Relaxed point defects in GaAl3P4 (P-43m)

Each is one defect in a periodic cell, named by the atoms that it adds and removes. Nearby atoms may have rearranged, and its site needn't be the most stable one. Unless it was free, the lattice is the bulk crystal's, which may come from another functional.

Cd in place of one Al atom (Al17CdGa6P24, charge -1), relaxed in r2SCAN:
48
Lattice="-5.4738 -5.4738 5.4738 -5.4738 5.4738 5.4738 -5.4738 0 -10.9475" pbc="T T T"
Al -8.226 -0.024 -8.188
P -6.924 1.271 -6.758
Al -8.204 -2.764 -5.478
Ga -5.501 -0.033 -5.453
Al -8.22 2.709 -5.469
P -9.5 -4.202 -4.19
P -6.859 -1.394 -4.072
P -9.591 1.368 -4.091
P -4.103 1.357 -4.108
Cd -10.948 -2.741 -2.738
Al -5.485 -2.736 -2.711
Al -8.203 0.018 -2.714
Al -2.738 0.001 -2.737
Al -10.95 2.732 -2.737
P -6.857 -4.108 -1.363
P -4.107 -1.365 -1.364
P -12.307 1.367 -1.382
P -6.823 1.394 -1.366
P -9.581 4.103 -1.372
P -9.493 -1.284 -1.282
Al -8.205 -2.718 0.019
Ga -10.931 0.015 0.011
Ga -5.474 0.004 0.006
Al -8.215 2.745 -0.003
P -12.304 -1.388 1.357
P -6.837 -1.361 1.395
P -1.37 -1.37 1.371
P -9.583 1.4 1.39
P -4.094 1.365 1.365
P -6.843 4.11 1.364
Al -10.939 -2.736 2.718
Al -13.673 -0.022 2.714
Al -8.214 0.02 2.738
Al -5.465 2.74 2.712
Al -5.488 -2.736 2.755
P -6.849 -4.115 4.109
P -9.589 -1.363 4.081
P -4.121 -1.39 4.117
P -6.842 1.401 4.082
P -4.09 4.08 4.073
Al -8.22 -2.717 5.457
Ga -10.95 0.004 5.467
Ga -5.492 0.018 5.459
Al -8.21 2.744 5.477
Ga -5.449 5.442 5.451
P -6.927 -1.283 6.754
P -9.601 1.393 6.841
Al -8.22 0.017 8.187

Cd in place of one Al atom (Al17CdGa6P24, charge +1, atomic moments summing to 1 μB), relaxed in r2SCAN:
48
Lattice="-5.4738 -5.4738 5.4738 -5.4738 5.4738 5.4738 -5.4738 0 -10.9475" pbc="T T T"
P -6.844 -1.355 -9.572
P -6.974 1.303 -6.729
Al -8.167 -2.734 -5.514
Ga -10.926 0.007 -5.49
Ga -5.46 -0.01 -5.463
Al -8.256 2.75 -5.434
P -9.454 -4.17 -4.213
P -6.84 -1.383 -4.1
P -9.605 1.368 -4.084
P -4.099 1.359 -4.099
Al -8.176 0.028 -2.766
Cd -10.944 -2.798 -2.747
Al -5.471 -2.739 -2.725
Al -2.737 -0.016 -2.737
Al -5.464 2.723 -2.742
Al -10.948 2.754 -2.737
P -4.105 -1.373 -1.368
P -12.292 1.369 -1.393
P -6.835 1.378 -1.363
P -9.576 4.118 -1.378
P -9.458 -1.263 -1.259
Al -8.178 -2.775 0.028
Ga -10.971 0.015 0.019
Ga -5.476 -0.011 -0.003
Al -8.212 2.748 -0.011
P -12.304 -1.384 1.373
P -6.844 -1.36 1.38
P -9.568 1.384 1.374
P -4.121 1.359 1.366
P -6.842 4.101 1.369
Al -5.49 -2.746 2.741
Al -13.656 -0.01 2.739
Al -8.214 0.004 2.738
Al -2.765 -0.012 2.73
Al -5.48 2.732 2.727
P -6.851 -4.111 4.102
P -9.584 -1.365 4.093
P -4.117 -1.386 4.105
P -12.304 1.361 4.108
P -6.854 1.379 4.105
P -4.112 4.091 4.097
Al -8.247 -2.773 5.447
Ga -10.948 -0.009 5.475
Al -8.212 2.747 5.486
Ga -5.485 5.465 5.458
P -6.975 -1.264 6.744
P -9.595 1.385 6.837
Al -8.254 0.035 8.235

Cd in place of one Al atom (Al17CdGa6P24, atomic moments summing to 0.5 μB), relaxed in r2SCAN:
48
Lattice="-5.4738 -5.4738 5.4738 -5.4738 5.4738 5.4738 -5.4738 0 -10.9475" pbc="T T T"
P -6.941 1.267 -6.767
Al -8.206 -2.752 -5.478
Ga -5.488 -0.032 -5.465
Al -8.218 2.719 -5.47
P -9.481 -4.206 -4.18
P -6.852 -1.39 -4.085
P -9.588 1.383 -4.092
P -4.1 1.356 -4.114
Cd -10.95 -2.777 -2.739
Al -5.486 -2.74 -2.721
Al -8.169 0.048 -2.747
Al -2.738 -0.006 -2.737
Al -10.95 2.742 -2.737
P -4.109 -1.37 -1.372
P -12.312 1.383 -1.381
P -6.815 1.398 -1.364
P -9.575 4.101 -1.371
P -9.481 -1.239 -1.301
Al -8.208 -2.753 -0.007
Ga -10.962 0.027 0.009
Ga -5.472 -0.004 -0.001
Al -8.209 2.745 -0.002
P -12.289 -1.395 1.359
P -6.857 -1.358 1.372
P -1.376 -1.371 1.371
P -9.576 1.392 1.382
P -4.106 1.353 1.373
P -6.839 4.105 1.372
Al -10.917 -2.741 2.728
Al -5.51 -2.742 2.745
Al -13.658 -0.041 2.722
Al -8.212 0.015 2.738
Al -5.465 2.736 2.722
Al -2.766 -0.039 2.754
P -6.853 -4.116 4.116
P -9.569 -1.361 4.1
P -4.137 -1.396 4.114
P -12.318 1.352 4.102
P -6.846 1.393 4.092
P -4.097 4.085 4.087
Al -8.216 -2.747 5.483
Ga -10.951 -0.005 5.473
Ga -5.463 0.027 5.463
Al -8.215 2.744 5.477
Ga -5.464 5.444 5.466
P -6.938 -1.24 6.778
P -9.611 1.399 6.838
Al -8.254 0.048 8.217
